Relaxed structures: Fm-3m NaCl(100) on Fddd Ag2SO4(011)

6 cells of NaCl(100) on 2 of Ag2SO4(011), with [011] along [01-1]; the film is strained by +3.1% and −1.9% in the plane and +0.0% along its normal. The learned potential PET-MAD placed the film on the substrate, for up to three pairs of terminations. DFT then relaxed up to 6 Å on each side of the interface, with the rest of the substrate held and the rest of the film rigid, and the same atoms of each slab alone.

The interface (40 Ag, 42 Cl, 42 Na, 80 O and 20 S atoms), relaxed in r2SCAN+rVV10:
224
Lattice="0 8.098 0 -11.5486 0 0 0 0 50.4" pbc="T T F"
O -8.038 0.457 6.531
O -2.264 0.457 6.531
O -7.869 4.506 6.529
O -2.095 4.506 6.529
Ag -10.009 1.268 6.9
Ag -4.235 1.268 6.9
Ag -5.894 5.317 6.895
Ag -0.12 5.317 6.895
O -6.279 1.856 7.472
O -0.504 1.856 7.472
O -9.626 5.903 7.479
O -3.852 5.903 7.479
S -7.133 0.644 7.674
S -1.358 0.644 7.674
S -8.768 4.694 7.677
S -2.994 4.694 7.677
O -9.652 3.509 7.833
O -3.878 3.509 7.833
O -6.248 7.558 7.825
O -0.473 7.558 7.825
O -7.908 0.815 8.945
O -2.134 0.815 8.945
O -7.986 4.867 8.943
O -2.212 4.867 8.943
Ag -5.946 3.493 9.199
Ag -0.172 3.493 9.199
Ag -9.954 7.54 9.199
Ag -4.18 7.54 9.199
Ag -8.703 2.67 10.196
Ag -2.929 2.67 10.196
Ag -7.184 6.719 10.196
Ag -1.409 6.719 10.196
O -10.698 1.332 10.491
O -4.924 1.332 10.491
O -10.955 5.382 10.492
O -5.181 5.382 10.492
O -6.618 2.666 11.567
O -0.844 2.666 11.567
O -9.261 6.715 11.567
O -3.487 6.715 11.567
S -5.774 1.453 11.705
S 0 1.453 11.705
S -10.105 5.502 11.705
S -4.331 5.502 11.705
O -6.618 0.24 11.843
O -0.844 0.24 11.843
O -9.261 4.29 11.843
O -3.487 4.29 11.843
O -10.704 1.578 12.919
O -4.93 1.578 12.919
O -10.949 5.627 12.919
O -5.175 5.627 12.919
Ag -8.662 0.299 13.139
Ag -2.887 0.299 13.139
Ag -7.218 4.348 13.139
Ag -1.444 4.348 13.139
Ag -10.105 3.473 14.226
Ag -4.331 3.473 14.226
Ag -5.774 7.522 14.226
Ag 0 7.522 14.226
O -8.062 2.194 14.446
O -2.288 2.194 14.446
O -7.817 6.243 14.446
O -2.043 6.243 14.446
O -6.374 3.531 15.523
O -0.6 3.531 15.523
O -9.505 7.58 15.523
O -3.731 7.58 15.523
S -7.218 2.318 15.661
S -1.444 2.318 15.661
S -8.662 6.367 15.661
S -2.887 6.367 15.661
O -6.374 1.106 15.799
O -0.6 1.106 15.799
O -9.505 5.155 15.799
O -3.731 5.155 15.799
O -8.062 2.443 16.875
O -2.288 2.443 16.875
O -7.817 6.492 16.875
O -2.043 6.492 16.875
Ag -10.105 1.164 17.095
Ag -4.331 1.164 17.095
Ag -5.774 5.213 17.095
Ag 0 5.213 17.095
Ag -7.218 0.289 18.182
Ag -1.444 0.289 18.182
Ag -8.662 4.338 18.182
Ag -2.887 4.338 18.182
O -10.704 3.059 18.402
O -4.93 3.059 18.402
O -10.949 7.108 18.402
O -5.175 7.108 18.402
O -9.261 0.347 19.478
O -3.487 0.347 19.478
O -6.618 4.396 19.478
O -0.844 4.396 19.478
S -5.774 3.184 19.616
S 0 3.184 19.616
S -10.105 7.233 19.616
S -4.331 7.233 19.616
O -6.618 1.971 19.754
O -0.844 1.971 19.754
O -9.261 6.02 19.754
O -3.487 6.02 19.754
O -10.706 3.319 20.837
O -4.934 3.307 20.834
O -10.944 7.367 20.839
O -5.171 7.354 20.834
Ag -2.873 2.195 20.898
Ag -7.238 6.241 20.91
Ag -8.67 2.103 21.044
Ag -1.438 6.171 21.031
Ag -6.029 1.141 22.133
Ag -4.029 5.18 22.127
Ag -0.006 1.31 22.275
Ag -10.031 5.357 22.266
O -1.966 0.043 22.351
O -2.04 3.915 22.416
O -8.1 4.048 22.377
O -8.036 7.997 22.406
O -3.88 1.327 23.107
O -6.191 5.372 23.075
O -0.538 5.509 23.442
S -2.954 0.208 23.458
O -9.539 1.438 23.515
S -7.096 4.248 23.463
O -6.317 3.001 23.634
O -3.715 7.046 23.615
S -8.754 0.18 23.684
S -1.295 4.242 23.666
O -0.342 3.142 23.954
O -9.681 7.154 23.967
Ag -4.189 3.25 24.496
Ag -5.841 7.272 24.489
O -2.255 0.559 24.716
O -7.777 4.615 24.726
O -7.772 0.366 24.775
Ag -9.81 3.45 24.785
O -2.253 4.441 24.776
Ag -0.232 7.482 24.764
Na -7.089 0.73 26.997
Na -2.981 0.761 26.958
Cl -4.991 2.758 26.968
Na -7.028 4.809 26.963
Na -2.917 4.78 27.003
Cl -5.018 6.806 26.96
Cl -8.937 2.782 27.192
Cl -1.07 6.832 27.188
Cl -1.054 2.722 27.29
Cl -8.949 6.77 27.299
Na -10.731 0.753 27.385
Na -10.822 4.806 27.395
Cl -3.098 0.72 29.884
Cl -6.919 0.757 29.874
Na -4.986 2.764 29.866
Cl -6.905 4.769 29.886
Cl -3.083 4.806 29.874
Na -5.018 6.813 29.864
Cl -10.765 0.736 30.048
Na -1.178 2.749 29.978
Na -8.839 2.775 29.985
Na -8.825 6.799 29.981
Na -1.164 6.825 29.984
Cl -10.788 4.785 30.051
Na -10.776 0.738 32.73
Na -6.926 0.738 32.73
Na -3.077 0.738 32.73
Cl -8.851 2.763 32.73
Cl -5.001 2.763 32.73
Cl -1.152 2.763 32.73
Na -10.776 4.787 32.73
Na -6.926 4.787 32.73
Na -3.077 4.787 32.73
Cl -8.851 6.812 32.73
Cl -5.001 6.812 32.73
Cl -1.152 6.812 32.73
Cl -10.776 0.738 35.505
Cl -6.926 0.738 35.505
Cl -3.077 0.738 35.505
Na -8.851 2.763 35.505
Na -5.001 2.763 35.505
Na -1.152 2.763 35.505
Cl -10.776 4.787 35.505
Cl -6.926 4.787 35.505
Cl -3.077 4.787 35.505
Na -8.851 6.812 35.505
Na -5.001 6.812 35.505
Na -1.152 6.812 35.505
Na -10.776 0.738 38.279
Na -6.926 0.738 38.279
Na -3.077 0.738 38.279
Cl -8.851 2.763 38.279
Cl -5.001 2.763 38.279
Cl -1.152 2.763 38.279
Na -10.776 4.787 38.279
Na -6.926 4.787 38.279
Na -3.077 4.787 38.279
Cl -8.851 6.812 38.279
Cl -5.001 6.812 38.279
Cl -1.152 6.812 38.279
Cl -10.773 0.737 41.041
Cl -6.924 0.737 41.041
Cl -3.074 0.737 41.041
Cl -10.773 4.786 41.041
Cl -6.924 4.786 41.041
Cl -3.074 4.786 41.041
Na -8.839 2.767 41.071
Na -4.99 2.767 41.071
Na -1.14 2.767 41.071
Na -8.839 6.816 41.071
Na -4.99 6.816 41.071
Na -1.14 6.816 41.071
Na -10.772 0.736 43.773
Na -6.922 0.736 43.773
Na -3.073 0.736 43.773
Na -10.772 4.785 43.773
Na -6.922 4.785 43.773
Na -3.073 4.785 43.773
Cl -8.848 2.759 43.879
Cl -4.998 2.759 43.879
Cl -1.149 2.759 43.879
Cl -8.848 6.808 43.879
Cl -4.998 6.808 43.879
Cl -1.149 6.808 43.879

The strained slab of Fm-3m NaCl(100) alone (42 Cl and 42 Na atoms), relaxed in r2SCAN+rVV10:
84
Lattice="0 8.098 0 -11.5486 0 0 0 0 30.24" pbc="T T F"
Cl -8.844 2.761 6.753
Cl -4.994 2.76 6.751
Cl -1.145 2.761 6.75
Cl -8.845 6.81 6.751
Cl -4.996 6.809 6.751
Cl -1.147 6.81 6.753
Na -10.766 0.738 6.856
Na -6.92 0.738 6.856
Na -3.072 0.736 6.856
Na -10.772 4.79 6.857
Na -6.917 4.783 6.855
Na -3.068 4.786 6.856
Na -8.844 2.761 9.548
Na -4.997 2.762 9.545
Na -1.15 2.759 9.545
Na -8.844 6.808 9.545
Na -4.997 6.81 9.544
Na -1.149 6.81 9.548
Cl -10.771 0.737 9.581
Cl -6.923 0.737 9.582
Cl -3.072 0.738 9.582
Cl -10.772 4.786 9.581
Cl -6.922 4.786 9.581
Cl -3.073 4.786 9.582
Na -10.772 0.739 12.341
Na -6.923 0.739 12.341
Na -3.073 0.739 12.341
Cl -8.848 2.764 12.341
Cl -4.998 2.764 12.341
Cl -1.148 2.764 12.341
Na -10.772 4.788 12.341
Na -6.923 4.788 12.341
Na -3.073 4.788 12.341
Cl -8.848 6.813 12.341
Cl -4.998 6.813 12.341
Cl -1.148 6.813 12.341
Cl -10.772 0.739 15.116
Cl -6.923 0.739 15.116
Cl -3.073 0.739 15.116
Na -8.848 2.764 15.116
Na -4.998 2.764 15.116
Na -1.148 2.764 15.116
Cl -10.772 4.788 15.116
Cl -6.923 4.788 15.116
Cl -3.073 4.788 15.116
Na -8.848 6.813 15.116
Na -4.998 6.813 15.116
Na -1.148 6.813 15.116
Na -10.772 0.739 17.89
Na -6.923 0.739 17.89
Na -3.073 0.739 17.89
Cl -8.848 2.764 17.89
Cl -4.998 2.764 17.89
Cl -1.148 2.764 17.89
Na -10.772 4.788 17.89
Na -6.923 4.788 17.89
Na -3.073 4.788 17.89
Cl -8.848 6.813 17.89
Cl -4.998 6.813 17.89
Cl -1.148 6.813 17.89
Cl -10.77 0.738 20.652
Cl -6.92 0.738 20.652
Cl -3.071 0.738 20.652
Na -8.836 2.768 20.683
Na -4.986 2.768 20.683
Na -1.137 2.768 20.683
Cl -10.77 4.787 20.652
Cl -6.92 4.787 20.652
Cl -3.071 4.787 20.652
Na -8.836 6.817 20.683
Na -4.986 6.817 20.683
Na -1.137 6.817 20.683
Na -10.768 0.737 23.385
Na -6.919 0.737 23.385
Na -3.069 0.737 23.385
Na -10.768 4.786 23.385
Na -6.919 4.786 23.385
Na -3.069 4.786 23.385
Cl -8.845 2.76 23.49
Cl -4.995 2.76 23.49
Cl -1.145 2.76 23.49
Cl -8.845 6.809 23.49
Cl -4.995 6.809 23.49
Cl -1.145 6.809 23.49
